Relaxed crystal structures

ReOs3 (P63/mmc), relaxed in PBEsol:
{"group": "P6_3/mmc", "cell": {"a": 5.474, "c": 4.323}, "sites": [["Re", "2c", "1/3", "2/3", 0.25], ["Os", "6h", 0.8328, 0.6656, 0.25]]}

Re3Ir (P63/mmc), relaxed in r2SCAN:
{"group": "P6_3/mmc", "cell": {"a": 5.533, "c": 4.377}, "sites": [["Ir", "2c", "1/3", "2/3", 0.25], ["Re", "6h", 0.8382, 0.6764, 0.25]]}
